Relaxed structures from a DFT study of HN(CH3)2 adsorbed on Si-terminated tetragonal MoSi2(112) precovered with 14.5 Si per nm²

They can include metastable forms and reference structures, such as a clean host or a free molecule. Learned potentials proposed many of the starting structures, and made any amorphous part.

A slab (C2H7Mo24NSi78), relaxed in rev-vdW-DF2 with the first 48 atoms held:
112
Lattice="12.8556 0 0 -3.222 9.6417 0 0 0 27.5" pbc="T T F"
Si 3.178 3.18 6
Si 9.606 3.18 6
Si -0.039 6.394 6
Si 6.389 6.394 6
Si 3.172 9.608 6
Si 9.6 9.608 6
Si 5.609 2.397 6.673
Si 12.036 2.397 6.673
Si 2.392 5.611 6.673
Si 8.82 5.611 6.673
Si -0.825 8.825 6.673
Si 5.603 8.825 6.673
Mo 1.581 1.583 7.321
Mo 8.009 1.583 7.321
Mo 4.793 4.797 7.321
Mo 11.22 4.797 7.321
Mo 1.576 8.011 7.321
Mo 8.004 8.011 7.321
Si 3.982 0.769 7.968
Si 10.41 0.769 7.968
Si 0.765 3.983 7.968
Si 7.193 3.983 7.968
Si 3.977 7.197 7.968
Si 10.404 7.197 7.968
Si 3.196 3.199 8.641
Si 9.624 3.199 8.641
Si -0.02 6.413 8.641
Si 6.407 6.413 8.641
Si 3.191 9.627 8.641
Si 9.619 9.627 8.641
Mo 5.597 2.385 9.289
Mo 12.024 2.385 9.289
Mo 2.38 5.599 9.289
Mo 8.808 5.599 9.289
Mo -0.836 8.813 9.289
Mo 5.591 8.813 9.289
Si 1.57 1.571 9.937
Si 7.997 1.571 9.937
Si 4.781 4.785 9.937
Si 11.209 4.785 9.937
Si 1.564 7.999 9.937
Si 7.992 7.999 9.937
Si 4 0.787 10.609
Si 10.428 0.787 10.609
Si 0.784 4.001 10.609
Si 7.212 4.001 10.609
Si 3.995 7.215 10.609
Si 10.423 7.215 10.609
Mo 6.412 6.403 11.223
Mo 3.187 3.201 11.282
Mo 9.612 3.184 11.288
Mo 3.18 9.614 11.278
Mo 9.611 9.633 11.301
Mo -0.025 6.403 11.364
Si 5.615 2.393 11.886
Si 12.003 2.38 11.931
Si 2.388 5.587 11.939
Si 8.779 5.611 11.924
Si -0.852 8.829 11.911
Si 5.59 8.784 11.916
Si 4.84 4.845 12.451
Si 11.179 4.812 12.462
Si 1.581 1.623 12.631
Si 7.978 1.581 12.569
Si 1.642 8.05 12.608
Si 8.028 8.003 12.555
Mo 4.007 0.825 13.192
Mo 7.206 4.015 13.228
Mo 4.056 7.165 13.204
Mo 10.38 0.755 13.281
Mo 0.722 4.014 13.32
Mo 10.421 7.21 13.302
Si 3.157 3.235 13.838
Si 6.295 0.063 13.92
Si 9.604 3.184 13.876
Si -3.208 9.632 13.868
Si 0.076 6.548 13.964
Si 8.116 6.133 14.427
Si 6.199 7.992 14.372
Si 5.436 2.71 14.497
Si -0.637 8.864 14.508
Si -0.602 2.273 14.578
Si 5.573 5.527 14.648
Si 2.35 5.983 14.66
Si -1.568 4.948 14.802
Si 8.37 0.916 14.988
Si 3.741 8.224 15.618
Si 3.478 1.498 15.725
Si 7.708 3.072 15.701
Si 1.766 3.421 15.833
Si 9.609 7.98 15.81
Si 7.682 9.593 15.785
Si 9.957 3.89 16.494
Si -1.508 9.481 16.657
Si 11.607 2.022 16.829
Si 4.691 4.694 16.814
Si 8.691 5.984 16.808
Si 5.783 8.572 16.844
Si 5.529 2.461 16.943
Si 2.419 5.423 16.975
Si 6.371 6.284 17.112
H 0.523 8.264 17.298
H -1.099 6.56 17.451
Si 1.022 1.946 17.618
N -0.298 8.475 17.894
C -0.859 7.166 18.334
H 3.88 0.55 18.697
H -0.116 6.634 18.945
H -1.775 7.349 18.91
C 0.193 9.266 19.058
H 0.929 8.669 19.614
H -0.66 9.513 19.703

A slab (C2H7Mo24NSi78), relaxed in rev-vdW-DF2 with the first 48 atoms held:
112
Lattice="12.8556 0 0 -3.222 9.6417 0 0 0 27.5" pbc="T T F"
Si 3.178 3.18 6
Si 9.606 3.18 6
Si -0.039 6.394 6
Si 6.389 6.394 6
Si 3.172 9.608 6
Si 9.6 9.608 6
Si 5.609 2.397 6.673
Si 12.036 2.397 6.673
Si 2.392 5.611 6.673
Si 8.82 5.611 6.673
Si -0.825 8.825 6.673
Si 5.603 8.825 6.673
Mo 1.581 1.583 7.321
Mo 8.009 1.583 7.321
Mo 4.793 4.797 7.321
Mo 11.22 4.797 7.321
Mo 1.576 8.011 7.321
Mo 8.004 8.011 7.321
Si 3.982 0.769 7.968
Si 10.41 0.769 7.968
Si 0.765 3.983 7.968
Si 7.193 3.983 7.968
Si 3.977 7.197 7.968
Si 10.404 7.197 7.968
Si 3.196 3.199 8.641
Si 9.624 3.199 8.641
Si -0.02 6.413 8.641
Si 6.407 6.413 8.641
Si 3.191 9.627 8.641
Si 9.619 9.627 8.641
Mo 5.597 2.385 9.289
Mo 12.024 2.385 9.289
Mo 2.38 5.599 9.289
Mo 8.808 5.599 9.289
Mo -0.836 8.813 9.289
Mo 5.591 8.813 9.289
Si 1.57 1.571 9.937
Si 7.997 1.571 9.937
Si 4.781 4.785 9.937
Si 11.209 4.785 9.937
Si 1.564 7.999 9.937
Si 7.992 7.999 9.937
Si 4 0.787 10.609
Si 10.428 0.787 10.609
Si 0.784 4.001 10.609
Si 7.212 4.001 10.609
Si 3.995 7.215 10.609
Si 10.423 7.215 10.609
Mo 6.404 6.407 11.204
Mo 3.183 3.201 11.296
Mo 9.617 3.179 11.284
Mo 3.186 9.623 11.306
Mo 9.604 9.623 11.298
Mo -0.029 6.406 11.365
Si 5.613 2.392 11.895
Si 12.021 2.375 11.941
Si 2.379 5.586 11.931
Si 8.779 5.606 11.909
Si -0.851 8.831 11.915
Si 5.583 8.809 11.89
Si 4.828 4.85 12.431
Si 11.2 4.806 12.477
Si 7.991 1.591 12.582
Si 8.043 8.001 12.55
Si 1.613 8.071 12.618
Si 1.584 1.597 12.681
Mo 4.019 0.816 13.213
Mo 7.214 4.014 13.202
Mo 4.043 7.185 13.161
Mo 10.384 0.771 13.304
Mo 0.718 4.014 13.338
Mo 10.417 7.2 13.315
Si 9.59 3.195 13.839
Si 12.836 0 13.889
Si 6.334 0.073 13.944
Si 3.215 3.237 13.852
Si -0.004 6.517 13.953
Si 6.238 7.946 14.229
Si 8.132 6.151 14.396
Si 5.495 2.679 14.523
Si 5.559 5.521 14.572
Si 2.274 6.089 14.561
Si -0.724 8.918 14.568
Si -0.7 2.341 14.694
Si 11.079 4.958 14.864
Si 8.446 0.915 15.071
Si 3.719 8.155 15.61
Si 7.79 3.102 15.72
Si 1.768 3.237 15.743
Si 10.924 0.066 15.824
Si 3.546 1.379 15.797
Si 9.722 8.042 15.84
Si 2.877 5.119 16.598
Si 5.943 8.328 16.578
Si 0.695 1.348 16.686
Si 9.719 4.276 16.801
Si 8.406 6.292 16.788
Si 5.207 4.988 16.863
Si 11.376 2.155 16.959
Si 5.656 2.622 16.971
Si -1.13 9.066 16.959
H 0.003 5.753 17.071
H 1.924 7.035 17.692
N 1.885 6.047 18.009
C 0.45 5.643 18.069
Si 6.458 6.616 18.184
H 0.389 4.591 18.377
H -0.089 6.288 18.777
C 2.544 5.958 19.342
H 3.567 6.35 19.27
H 2.58 4.904 19.646
H 1.969 6.538 20.077

A slab (C2H7Mo24NSi78), relaxed in rev-vdW-DF2 with the first 48 atoms held:
112
Lattice="12.8556 0 0 -3.222 9.6417 0 0 0 27.5" pbc="T T F"
Si 3.178 3.18 6
Si 9.606 3.18 6
Si -0.039 6.394 6
Si 6.389 6.394 6
Si 3.172 9.608 6
Si 9.6 9.608 6
Si 5.609 2.397 6.673
Si 12.036 2.397 6.673
Si 2.392 5.611 6.673
Si 8.82 5.611 6.673
Si -0.825 8.825 6.673
Si 5.603 8.825 6.673
Mo 1.581 1.583 7.321
Mo 8.009 1.583 7.321
Mo 4.793 4.797 7.321
Mo 11.22 4.797 7.321
Mo 1.576 8.011 7.321
Mo 8.004 8.011 7.321
Si 3.982 0.769 7.968
Si 10.41 0.769 7.968
Si 0.765 3.983 7.968
Si 7.193 3.983 7.968
Si 3.977 7.197 7.968
Si 10.404 7.197 7.968
Si 3.196 3.199 8.641
Si 9.624 3.199 8.641
Si -0.02 6.413 8.641
Si 6.407 6.413 8.641
Si 3.191 9.627 8.641
Si 9.619 9.627 8.641
Mo 5.597 2.385 9.289
Mo 12.024 2.385 9.289
Mo 2.38 5.599 9.289
Mo 8.808 5.599 9.289
Mo -0.836 8.813 9.289
Mo 5.591 8.813 9.289
Si 1.57 1.571 9.937
Si 7.997 1.571 9.937
Si 4.781 4.785 9.937
Si 11.209 4.785 9.937
Si 1.564 7.999 9.937
Si 7.992 7.999 9.937
Si 4 0.787 10.609
Si 10.428 0.787 10.609
Si 0.784 4.001 10.609
Si 7.212 4.001 10.609
Si 3.995 7.215 10.609
Si 10.423 7.215 10.609
Mo 6.413 6.404 11.223
Mo 3.186 3.201 11.283
Mo 9.611 3.184 11.287
Mo 3.179 9.614 11.277
Mo 9.611 9.634 11.3
Mo -0.025 6.402 11.364
Si 5.615 2.392 11.887
Si 12.003 2.38 11.931
Si 2.388 5.586 11.938
Si 8.779 5.611 11.924
Si -0.852 8.829 11.916
Si 5.591 8.785 11.916
Si 4.841 4.845 12.45
Si 11.18 4.811 12.464
Si 1.582 1.622 12.631
Si 7.977 1.582 12.569
Si 1.644 8.048 12.608
Si 8.027 8.004 12.552
Mo 4.007 0.823 13.195
Mo 7.205 4.017 13.229
Mo 4.058 7.163 13.202
Mo 10.376 0.758 13.276
Mo 0.723 4.013 13.321
Mo 10.421 7.209 13.298
Si 3.156 3.236 13.839
Si 6.295 0.064 13.92
Si 9.603 3.186 13.876
Si -3.208 9.633 13.862
Si 0.078 6.542 13.961
Si 8.114 6.133 14.427
Si 6.201 7.986 14.37
Si 5.437 2.711 14.498
Si -0.611 8.851 14.525
Si -0.603 2.27 14.578
Si 5.562 5.521 14.652
Si 2.355 5.987 14.663
Si -1.573 4.959 14.807
Si 8.367 0.914 14.986
Si 3.759 8.227 15.608
Si 3.484 1.507 15.729
Si 7.702 3.069 15.703
Si 1.764 3.411 15.833
Si 9.585 7.973 15.785
Si 7.674 9.595 15.775
Si 9.96 3.885 16.492
Si -1.564 9.469 16.633
Si 11.611 2.017 16.83
Si 4.674 4.7 16.817
Si 8.695 5.976 16.816
Si 5.52 2.471 16.948
Si 5.787 8.572 16.85
Si 2.392 5.418 16.975
Si 6.368 6.281 17.108
H -0.489 7.451 17.505
H 1.35 8.928 17.54
Si 1.032 1.929 17.614
N -0.645 8.352 17.991
C 0.693 8.857 18.417
H -2.476 7.67 18.817
H 3.789 0.211 18.861
H 1.133 8.16 19.145
C -1.526 8.098 19.165
H -1.715 9.055 19.669
H -1.033 7.4 19.857

A slab (C2H7Mo24NSi78), relaxed in rev-vdW-DF2 with the first 48 atoms held:
112
Lattice="12.8556 0 0 -3.222 9.6417 0 0 0 27.5" pbc="T T F"
Si 3.178 3.18 6
Si 9.606 3.18 6
Si -0.039 6.394 6
Si 6.389 6.394 6
Si 3.172 9.608 6
Si 9.6 9.608 6
Si 5.609 2.397 6.673
Si 12.036 2.397 6.673
Si 2.392 5.611 6.673
Si 8.82 5.611 6.673
Si -0.825 8.825 6.673
Si 5.603 8.825 6.673
Mo 1.581 1.583 7.321
Mo 8.009 1.583 7.321
Mo 4.793 4.797 7.321
Mo 11.22 4.797 7.321
Mo 1.576 8.011 7.321
Mo 8.004 8.011 7.321
Si 3.982 0.769 7.968
Si 10.41 0.769 7.968
Si 0.765 3.983 7.968
Si 7.193 3.983 7.968
Si 3.977 7.197 7.968
Si 10.404 7.197 7.968
Si 3.196 3.199 8.641
Si 9.624 3.199 8.641
Si -0.02 6.413 8.641
Si 6.407 6.413 8.641
Si 3.191 9.627 8.641
Si 9.619 9.627 8.641
Mo 5.597 2.385 9.289
Mo 12.024 2.385 9.289
Mo 2.38 5.599 9.289
Mo 8.808 5.599 9.289
Mo -0.836 8.813 9.289
Mo 5.591 8.813 9.289
Si 1.57 1.571 9.937
Si 7.997 1.571 9.937
Si 4.781 4.785 9.937
Si 11.209 4.785 9.937
Si 1.564 7.999 9.937
Si 7.992 7.999 9.937
Si 4 0.787 10.609
Si 10.428 0.787 10.609
Si 0.784 4.001 10.609
Si 7.212 4.001 10.609
Si 3.995 7.215 10.609
Si 10.423 7.215 10.609
Mo 6.413 6.403 11.223
Mo 3.186 3.2 11.283
Mo 9.61 3.187 11.286
Mo 3.179 9.614 11.277
Mo 9.612 9.634 11.302
Mo -0.024 6.403 11.368
Si 5.614 2.39 11.888
Si 12.001 2.382 11.928
Si 2.389 5.586 11.943
Si 8.778 5.613 11.926
Si -0.851 8.828 11.917
Si 5.591 8.784 11.915
Si 4.841 4.843 12.45
Si 11.177 4.814 12.463
Si 1.581 1.624 12.626
Si 7.977 1.579 12.568
Si 1.645 8.05 12.608
Si 8.027 8.005 12.555
Mo 4.007 0.82 13.195
Mo 7.205 4.013 13.227
Mo 4.062 7.162 13.201
Mo 10.379 0.757 13.271
Mo 0.721 4.014 13.318
Mo 10.422 7.213 13.309
Si 3.156 3.223 13.834
Si 0.013 0 13.867
Si 6.294 0.056 13.924
Si 9.6 3.184 13.874
Si 0.082 6.553 13.966
Si 8.117 6.128 14.433
Si 6.201 7.982 14.371
Si 5.434 2.705 14.504
Si -0.65 8.877 14.529
Si -0.63 2.286 14.569
Si 5.577 5.52 14.645
Si 2.355 5.997 14.672
Si -1.563 4.955 14.804
Si 8.372 0.912 14.982
Si 3.74 8.209 15.614
Si 3.466 1.495 15.723
Si 7.703 3.063 15.694
Si 1.758 3.454 15.805
Si 9.592 7.989 15.799
Si 7.656 9.597 15.776
Si 9.934 3.905 16.473
Si -1.649 9.603 16.623
Si 11.546 2.052 16.812
Si 4.73 4.66 16.804
Si 8.706 5.995 16.822
Si 5.773 8.562 16.845
Si 5.53 2.418 16.946
Si 2.481 5.4 16.976
Si 6.382 6.276 17.105
H 0.924 8.022 17.185
H -0.432 6.873 17.403
Si 0.937 2.048 17.586
C 0.148 7.676 17.88
N -0.763 8.808 18.197
H -0.192 9.591 18.553
H 0.618 7.293 18.797
H -2.38 7.626 18.864
C -1.754 8.444 19.246
H -2.382 9.318 19.467
H -1.231 8.119 20.157

A slab (C2H7Mo24NSi78), relaxed in rev-vdW-DF2 with the first 48 atoms held:
112
Lattice="12.8556 0 0 -3.222 9.6417 0 0 0 27.5" pbc="T T F"
Si 3.178 3.18 6
Si 9.606 3.18 6
Si -0.039 6.394 6
Si 6.389 6.394 6
Si 3.172 9.608 6
Si 9.6 9.608 6
Si 5.609 2.397 6.673
Si 12.036 2.397 6.673
Si 2.392 5.611 6.673
Si 8.82 5.611 6.673
Si -0.825 8.825 6.673
Si 5.603 8.825 6.673
Mo 1.581 1.583 7.321
Mo 8.009 1.583 7.321
Mo 4.793 4.797 7.321
Mo 11.22 4.797 7.321
Mo 1.576 8.011 7.321
Mo 8.004 8.011 7.321
Si 3.982 0.769 7.968
Si 10.41 0.769 7.968
Si 0.765 3.983 7.968
Si 7.193 3.983 7.968
Si 3.977 7.197 7.968
Si 10.404 7.197 7.968
Si 3.196 3.199 8.641
Si 9.624 3.199 8.641
Si -0.02 6.413 8.641
Si 6.407 6.413 8.641
Si 3.191 9.627 8.641
Si 9.619 9.627 8.641
Mo 5.597 2.385 9.289
Mo 12.024 2.385 9.289
Mo 2.38 5.599 9.289
Mo 8.808 5.599 9.289
Mo -0.836 8.813 9.289
Mo 5.591 8.813 9.289
Si 1.57 1.571 9.937
Si 7.997 1.571 9.937
Si 4.781 4.785 9.937
Si 11.209 4.785 9.937
Si 1.564 7.999 9.937
Si 7.992 7.999 9.937
Si 4 0.787 10.609
Si 10.428 0.787 10.609
Si 0.784 4.001 10.609
Si 7.212 4.001 10.609
Si 3.995 7.215 10.609
Si 10.423 7.215 10.609
Mo 6.413 6.404 11.223
Mo 3.186 3.2 11.282
Mo 9.612 3.185 11.285
Mo 3.179 9.614 11.278
Mo 9.612 9.633 11.303
Mo -0.024 6.402 11.365
Si 5.614 2.39 11.887
Si 12.004 2.38 11.931
Si 2.389 5.587 11.937
Si 8.781 5.612 11.922
Si -0.853 8.829 11.925
Si 5.59 8.786 11.913
Si 4.839 4.844 12.449
Si 11.179 4.813 12.461
Si 1.583 1.621 12.633
Si 7.977 1.581 12.566
Si 1.644 8.049 12.607
Si 8.028 8.006 12.554
Mo 4.006 0.821 13.2
Mo 7.206 4.017 13.223
Mo 4.058 7.165 13.2
Mo 10.376 0.757 13.274
Mo 0.724 4.015 13.322
Mo 10.42 7.209 13.307
Si 3.155 3.233 13.837
Si 6.295 0.063 13.923
Si 9.604 3.185 13.87
Si -3.204 9.636 13.869
Si 0.083 6.536 13.96
Si 8.116 6.134 14.42
Si 6.196 7.997 14.369
Si 5.437 2.715 14.495
Si -0.608 2.272 14.575
Si 5.58 5.534 14.638
Si -0.589 8.835 14.554
Si 2.366 5.976 14.663
Si -1.582 4.957 14.8
Si 8.369 0.917 14.982
Si 3.741 8.215 15.61
Si 3.479 1.513 15.729
Si 7.709 3.073 15.691
Si 1.769 3.432 15.835
Si 9.582 7.992 15.798
Si 7.665 9.6 15.776
Si 9.946 3.898 16.489
Si -1.573 9.499 16.65
Si 11.584 2.033 16.822
Si 4.715 4.688 16.802
Si 8.679 5.99 16.804
Si 5.771 8.581 16.845
Si 5.543 2.461 16.936
Si 2.457 5.417 16.975
Si 6.366 6.296 17.112
H -0.178 6.797 17.224
Si 0.993 1.96 17.595
H 1.317 8.835 17.682
H -1.768 6.744 18.052
C -0.734 7.1 18.122
N -0.72 8.587 18.208
C 0.652 9.083 18.521
H 3.848 0.529 18.653
H -0.237 6.668 19.003
H -1.334 8.873 18.985
H 1.02 8.593 19.435

A slab (Mo24Si78), relaxed in rev-vdW-DF2 with the first 48 atoms held:
102
Lattice="12.8556 0 0 -3.222 9.6417 0 0 0 27.5" pbc="T T F"
Si 3.178 3.18 6
Si 9.606 3.18 6
Si -0.039 6.394 6
Si 6.389 6.394 6
Si 3.172 9.608 6
Si 9.6 9.608 6
Si 5.609 2.397 6.673
Si 12.036 2.397 6.673
Si 2.392 5.611 6.673
Si 8.82 5.611 6.673
Si -0.825 8.825 6.673
Si 5.603 8.825 6.673
Mo 1.581 1.583 7.321
Mo 8.009 1.583 7.321
Mo 4.793 4.797 7.321
Mo 11.22 4.797 7.321
Mo 1.576 8.011 7.321
Mo 8.004 8.011 7.321
Si 3.982 0.769 7.968
Si 10.41 0.769 7.968
Si 0.765 3.983 7.968
Si 7.193 3.983 7.968
Si 3.977 7.197 7.968
Si 10.404 7.197 7.968
Si 3.196 3.199 8.641
Si 9.624 3.199 8.641
Si -0.02 6.413 8.641
Si 6.407 6.413 8.641
Si 3.191 9.627 8.641
Si 9.619 9.627 8.641
Mo 5.597 2.385 9.289
Mo 12.024 2.385 9.289
Mo 2.38 5.599 9.289
Mo 8.808 5.599 9.289
Mo -0.836 8.813 9.289
Mo 5.591 8.813 9.289
Si 1.57 1.571 9.937
Si 7.997 1.571 9.937
Si 4.781 4.785 9.937
Si 11.209 4.785 9.937
Si 1.564 7.999 9.937
Si 7.992 7.999 9.937
Si 4 0.787 10.609
Si 10.428 0.787 10.609
Si 0.784 4.001 10.609
Si 7.212 4.001 10.609
Si 3.995 7.215 10.609
Si 10.423 7.215 10.609
Mo 6.41 6.403 11.22
Mo 3.183 3.201 11.288
Mo 9.608 3.188 11.283
Mo 3.184 9.612 11.279
Mo 9.616 9.637 11.317
Mo -0.026 6.401 11.366
Si 5.617 2.389 11.888
Si 12.003 2.38 11.925
Si 2.388 5.584 11.936
Si 8.773 5.618 11.93
Si -0.85 8.827 11.931
Si 5.59 8.783 11.92
Si 4.841 4.841 12.443
Si 11.176 4.816 12.46
Si 1.586 1.628 12.619
Si 7.984 1.58 12.562
Si 1.644 8.044 12.601
Si 8.016 8.003 12.557
Mo 4.027 0.82 13.184
Mo 7.204 4.01 13.227
Mo 4.053 7.157 13.195
Mo 10.392 0.767 13.277
Mo 0.714 4.008 13.325
Mo 10.415 7.211 13.307
Si 0.013 0.002 13.904
Si 6.307 0.035 13.936
Si 3.152 3.207 13.851
Si 9.593 3.193 13.87
Si 0.08 6.529 13.963
Si 8.091 6.123 14.444
Si 6.193 7.948 14.371
Si 5.447 2.692 14.501
Si -0.572 8.847 14.524
Si -0.731 2.361 14.568
Si 5.539 5.492 14.652
Si 2.35 5.965 14.657
Si -1.616 4.97 14.816
Si 8.378 0.913 14.989
Si 3.665 8.151 15.632
Si 3.482 1.488 15.717
Si 7.714 3.066 15.702
Si 1.745 3.495 15.817
Si 9.536 7.938 15.77
Si 7.627 9.605 15.786
Si 1.298 0.184 16.236
Si 9.919 3.92 16.528
Si 11.561 2.07 16.839
Si 4.687 4.677 16.812
Si 5.736 8.553 16.797
Si 5.518 2.436 16.948
Si 8.684 5.994 16.853
Si 2.437 5.483 16.994
Si 6.356 6.282 17.11
Si 0.959 2.059 17.64
